Relaxed point defects in Cs2Cd3S4 (Ccce)

Each is one defect in a periodic cell, named by the atoms that it adds and removes. Nearby atoms may have rearranged, and its site needn't be the most stable one. Unless it was free, the lattice is the bulk crystal's, which may come from another functional.

One Cd vacancy (Cd23Cs16S32), relaxed in r2SCAN+rVV10:
71
Lattice="-12.5144 0 0 6.2572 0 11.7054 12.5144 14.2666 0" pbc="T T T"
Cd 6.238 7.109 0.002
Cd 9.428 14.264 0.003
Cs -1.647 3.613 1.324
Cs -7.791 3.541 1.419
Cs 7.904 10.708 1.363
Cs 1.46 10.784 1.385
S -4.566 1.448 1.485
S 1.815 1.483 1.628
S -4.882 5.641 1.564
S 1.345 5.696 1.578
S 4.931 8.631 1.582
S -1.383 8.669 1.556
S 4.344 12.776 1.744
S 10.91 12.937 1.653
Cd -3.125 7.149 2.513
Cd 3.127 7.176 2.494
Cd 6.245 14.225 2.519
Cd -0.065 0.325 2.87
Cd 6.269 7.12 3.34
Cd 0 7.224 3.334
Cd -9.354 0.137 3.433
Cd -3.145 0.11 3.371
S 7.659 12.776 4.242
S -7.493 1.548 4.306
S -1.555 1.761 4.256
S -1.737 5.698 4.26
S 4.456 5.672 4.257
S 8.028 8.622 4.284
S 1.785 8.697 4.281
Cs -4.618 3.576 4.419
Cs 1.459 3.635 4.421
Cs 4.835 10.63 4.524
Cs 10.9 10.819 4.49
S 13.926 13.534 5.09
Cd -6.175 0 5.853
Cd -3.111 7.133 5.853
Cd 3.098 7.133 5.853
S 1.411 0.732 6.616
Cs -1.615 3.448 7.216
Cs 4.835 3.637 7.181
Cs 1.459 10.632 7.284
Cs 7.896 10.691 7.286
S 1.785 5.569 7.424
S 8.028 5.645 7.422
S 4.456 8.594 7.448
S 10.777 8.569 7.445
S 10.959 12.506 7.45
S 5.021 12.719 7.4
S -4.855 1.491 7.463
Cd 15.675 14.129 8.272
Cd 9.369 14.157 8.335
Cd 0 7.043 8.372
Cd 6.269 7.147 8.366
Cd 12.45 13.942 8.835
Cd -6.269 0.042 9.186
Cd 3.127 7.09 9.211
Cd 9.39 7.117 9.192
S 4.344 1.491 9.961
S -1.605 1.33 10.053
S -1.383 5.597 10.149
S 4.931 5.636 10.123
S 1.345 8.57 10.127
S 7.633 8.626 10.141
S 14.329 12.784 10.077
S 7.949 12.818 10.22
Cs 1.46 3.482 10.32
Cs 7.904 3.558 10.343
Cs 4.723 10.726 10.286
Cs 10.867 10.653 10.381
Cd -3.087 0.002 11.703
Cd 6.238 7.158 11.703
